Relaxed structures: Im-3m Li(110) on Cmcm Nb2B3(010)

12 cells of Li(110) on 10 of Nb2B3(010), with [1-11] along [10-1]; the film is strained by +2.1% and −1.3% in the plane and +0.4% along its normal. The learned potential PET-MAD placed the film on the substrate, for up to three pairs of terminations. DFT then relaxed up to 6 Å on each side of the interface, with the rest of the substrate held and the rest of the film rigid, and the same atoms of each slab alone.

The interface (B120Li60Nb80), relaxed in r2SCAN+rVV10:
260
Lattice="-6.2466 6.6035 0 -9.3698 -6.6035 0 0 0 43.2" pbc="T T F"
Nb -8.588 -4.954 7.215
Nb -11.711 -1.652 7.215
Nb -8.588 -1.652 7.215
Nb -5.465 -1.652 7.215
Nb -11.711 1.65 7.215
Nb -8.588 1.65 7.215
Nb -5.465 1.65 7.215
Nb -2.341 1.65 7.215
Nb -8.588 4.951 7.215
Nb -5.465 4.951 7.215
B -10.15 -3.306 7.913
B -7.026 -3.306 7.913
B -13.273 -0.005 7.913
B -10.15 -0.005 7.913
B -7.026 -0.005 7.913
B -3.903 -0.005 7.913
B -0.78 -0.005 7.913
B -10.15 3.297 7.913
B -7.026 3.297 7.913
B -3.903 3.297 7.913
B -11.712 -3.304 8.854
B -8.588 -3.304 8.854
B -5.465 -3.304 8.854
B -14.835 -0.002 8.854
B -11.712 -0.002 8.854
B -8.588 -0.002 8.854
B -5.465 -0.002 8.854
B -2.342 -0.002 8.854
B -8.588 3.3 8.854
B -5.465 3.3 8.854
Nb -10.151 -4.954 9.771
Nb -13.274 -1.653 9.771
Nb -10.151 -1.653 9.771
Nb -7.028 -1.653 9.771
Nb -3.905 -1.653 9.771
Nb -13.274 1.649 9.771
Nb -10.151 1.649 9.771
Nb -7.028 1.649 9.771
Nb -3.905 1.649 9.771
Nb -7.028 4.951 9.771
B -11.713 -3.304 10.652
B -8.59 -3.304 10.652
B -5.467 -3.304 10.652
B -14.836 -0.002 10.652
B -11.713 -0.002 10.652
B -8.59 -0.002 10.652
B -5.467 -0.002 10.652
B -2.343 -0.002 10.652
B -8.59 3.3 10.652
B -5.467 3.3 10.652
B -10.152 -3.303 11.549
B -7.028 -3.303 11.549
B -13.275 -0.001 11.549
B -10.152 -0.002 11.549
B -7.028 -0.001 11.549
B -3.905 -0.001 11.549
B -0.782 -0.001 11.549
B -10.152 3.3 11.549
B -7.028 3.3 11.549
B -3.905 3.3 11.549
Nb -8.589 -4.953 12.425
Nb -11.712 -1.651 12.425
Nb -8.589 -1.651 12.425
Nb -5.466 -1.651 12.425
Nb -2.342 -1.651 12.425
Nb -11.712 1.651 12.425
Nb -8.589 1.651 12.425
Nb -5.466 1.651 12.425
Nb -2.342 1.651 12.425
Nb -5.466 4.953 12.425
B -10.151 -3.302 13.335
B -7.027 -3.302 13.335
B -13.274 0 13.335
B -10.151 0 13.335
B -7.027 0 13.335
B -3.904 0 13.335
B -0.781 0 13.335
B -10.151 3.302 13.335
B -7.027 3.302 13.335
B -3.904 3.302 13.335
B -11.712 -3.302 14.298
B -8.589 -3.302 14.298
B -5.466 -3.302 14.298
B -14.836 0 14.298
B -11.712 0 14.298
B -8.589 0 14.298
B -5.466 0 14.298
B -2.342 0 14.298
B -8.589 3.302 14.298
B -5.466 3.302 14.298
Nb -10.151 -4.953 15.025
Nb -7.027 -4.953 15.025
Nb -13.274 -1.651 15.025
Nb -10.151 -1.651 15.025
Nb -7.027 -1.651 15.025
Nb -3.904 -1.651 15.025
Nb -10.151 1.651 15.025
Nb -7.027 1.651 15.025
Nb -3.904 1.651 15.025
Nb -7.027 4.953 15.025
Nb -11.712 -3.302 16.875
Nb -8.589 -3.302 16.875
Nb -5.466 -3.302 16.875
Nb -14.836 0 16.875
Nb -11.712 0 16.875
Nb -8.589 0 16.875
Nb -5.466 0 16.875
Nb -2.342 0 16.875
Nb -8.589 3.302 16.875
Nb -5.466 3.302 16.875
B -10.151 -4.953 17.602
B -7.027 -4.953 17.602
B -13.274 -1.651 17.602
B -10.151 -1.651 17.602
B -7.027 -1.651 17.602
B -3.904 -1.651 17.602
B -10.151 1.651 17.602
B -7.027 1.651 17.602
B -3.904 1.651 17.602
B -7.027 4.953 17.602
B -8.589 -4.953 18.566
B -11.712 -1.651 18.566
B -8.589 -1.651 18.566
B -5.466 -1.651 18.566
B -2.342 -1.651 18.566
B -11.712 1.651 18.566
B -8.589 1.651 18.566
B -5.466 1.651 18.566
B -2.342 1.651 18.566
B -5.466 4.953 18.566
Nb -10.151 -3.302 19.476
Nb -7.027 -3.302 19.476
Nb -13.274 0 19.476
Nb -10.151 0 19.476
Nb -7.027 0 19.476
Nb -3.904 0 19.476
Nb -0.781 0 19.476
Nb -10.151 3.302 19.476
Nb -7.027 3.302 19.476
Nb -3.904 3.302 19.476
B -8.589 -4.952 20.366
B -11.713 -1.651 20.366
B -5.465 -1.651 20.372
B -8.588 -1.65 20.368
B -2.344 1.65 20.369
B -11.711 1.654 20.37
B -8.588 1.654 20.373
B -5.466 1.651 20.372
B -8.589 4.95 20.373
B -5.467 4.95 20.37
B -10.153 -4.953 21.259
B -7.027 -4.951 21.261
B -13.275 -1.652 21.262
B -7.026 -1.651 21.265
B -3.904 -1.654 21.27
B -10.149 -1.65 21.259
B -10.149 1.654 21.268
B -7.027 1.654 21.27
B -3.906 1.651 21.266
B -7.028 4.95 21.268
Nb -11.713 -3.301 22.143
Nb -8.59 -3.302 22.143
Nb -14.837 0 22.149
Nb -11.712 0.001 22.148
Nb -5.466 -3.302 22.158
Nb -8.587 0.003 22.155
Nb -5.466 0 22.158
Nb -2.344 -0.003 22.156
Nb -8.589 3.302 22.166
Nb -5.465 3.302 22.159
B -10.153 -4.954 23.086
B -7.028 -4.947 23.093
B -13.273 -1.654 23.095
B -7.027 -1.656 23.104
B -3.907 -1.658 23.112
B -10.15 -1.648 23.086
B -10.15 1.653 23.11
B -7.024 1.657 23.113
B -3.905 1.655 23.105
B -7.027 4.95 23.111
B -8.591 -4.952 24.014
B -8.589 -1.651 24.019
B -5.472 -1.664 24.042
B -11.711 -1.649 24.014
B -11.714 1.648 24.03
B -8.588 1.653 24.043
B -5.459 1.662 24.043
B -2.345 1.651 24.02
B -8.588 4.95 24.043
B -5.463 4.958 24.03
Nb -10.152 -3.302 24.701
Nb -7.05 -3.313 24.741
Nb -13.274 0.002 24.705
Nb -10.153 -0.015 24.723
Nb -7.02 0.002 24.724
Nb -3.913 -0.006 24.722
Nb -0.778 0.018 24.725
Nb -3.882 3.314 24.743
Nb -10.158 3.294 24.762
Nb -7.017 3.309 24.766
Li -11.773 -1.56 26.45
Li -8.555 -1.58 26.424
Li -2.374 -1.601 26.419
Li -11.696 1.577 26.404
Li -8.55 1.6 26.417
Li -2.396 1.559 26.429
Li -5.481 5.039 26.4
Li -8.521 -5.018 26.46
Li -5.542 -1.651 26.46
Li -5.394 1.631 26.458
Li -10.207 -3.317 27.511
Li -9.88 3.248 28.184
Li -7.158 3.355 28.182
Li -4.408 3.577 28.219
Li -6.381 -3.602 28.334
Li -0.899 -0.357 28.34
Li -10.035 0.363 28.341
Li -13.283 -0.003 28.389
Li -4.236 -0.64 28.498
Li -6.738 0.611 28.496
Li -8.07 -1.713 28.905
Li -2.872 1.64 28.96
Li -9.013 -4.614 29.17
Li -11.282 -1.955 29.19
Li -10.83 -4.562 31.13
Li -7.446 -4.011 31.13
Li -12.912 -2.361 31.13
Li -9.529 -1.81 31.13
Li -6.145 -1.26 31.13
Li -2.761 -0.71 31.13
Li -14.994 -0.159 31.13
Li -11.611 0.391 31.13
Li -8.227 0.941 31.13
Li -4.844 1.492 31.13
Li -10.309 3.142 31.13
Li -6.926 3.693 31.13
Li -9.135 -4.301 33.557
Li -5.751 -3.751 33.557
Li -11.217 -2.1 33.557
Li -7.833 -1.55 33.557
Li -4.45 -1 33.557
Li -1.066 -0.45 33.557
Li -13.299 0.101 33.557
Li -9.916 0.651 33.557
Li -6.532 1.201 33.557
Li -3.149 1.752 33.557
Li -8.614 3.402 33.557
Li -5.231 3.953 33.557
Li -10.829 -4.562 35.928
Li -7.446 -4.012 35.928
Li -12.912 -2.361 35.928
Li -9.528 -1.811 35.928
Li -6.145 -1.261 35.928
Li -2.761 -0.71 35.928
Li -14.994 -0.16 35.928
Li -11.61 0.39 35.928
Li -8.227 0.94 35.928
Li -4.843 1.491 35.928
Li -10.309 3.142 35.928
Li -6.925 3.692 35.928

The strained slab of Im-3m Li(110) alone (Li60), relaxed in r2SCAN+rVV10:
60
Lattice="-6.2466 6.6035 0 -9.3698 -6.6035 0 0 0 23.04" pbc="T T F"
Li -10.837 -4.486 6.721
Li -7.444 -3.947 6.732
Li -6.159 -1.192 6.73
Li -2.768 -0.644 6.723
Li -14.993 -0.099 6.717
Li -11.607 0.445 6.726
Li -8.238 1.008 6.72
Li -4.856 1.551 6.728
Li -10.315 3.209 6.733
Li -6.922 3.757 6.743
Li -12.905 -2.31 6.757
Li -9.52 -1.753 6.76
Li -9.125 -4.342 9.11
Li -5.728 -3.807 9.111
Li -11.197 -2.132 9.127
Li -7.798 -1.594 9.123
Li -4.434 -1.046 9.1
Li -1.055 -0.487 9.102
Li -13.288 0.058 9.1
Li -9.883 0.598 9.107
Li -6.529 1.171 9.104
Li -3.142 1.712 9.095
Li -8.601 3.368 9.105
Li -5.217 3.915 9.116
Li -10.818 -4.57 11.525
Li -7.434 -4.019 11.525
Li -12.9 -2.369 11.525
Li -9.516 -1.818 11.525
Li -6.133 -1.268 11.525
Li -2.749 -0.718 11.525
Li -14.982 -0.167 11.525
Li -11.599 0.383 11.525
Li -8.215 0.933 11.525
Li -4.831 1.484 11.525
Li -10.297 3.134 11.525
Li -6.914 3.685 11.525
Li -9.123 -4.31 13.951
Li -5.739 -3.759 13.951
Li -11.205 -2.108 13.951
Li -7.821 -1.558 13.951
Li -4.438 -1.008 13.951
Li -1.054 -0.458 13.951
Li -13.287 0.093 13.951
Li -9.903 0.643 13.951
Li -6.52 1.193 13.951
Li -3.136 1.744 13.951
Li -8.602 3.395 13.951
Li -5.219 3.945 13.951
Li -10.817 -4.57 16.323
Li -7.434 -4.02 16.323
Li -12.899 -2.369 16.323
Li -9.516 -1.819 16.323
Li -6.132 -1.269 16.323
Li -2.749 -0.718 16.323
Li -14.982 -0.168 16.323
Li -11.598 0.382 16.323
Li -8.215 0.933 16.323
Li -4.831 1.483 16.323
Li -10.297 3.134 16.323
Li -6.913 3.684 16.323
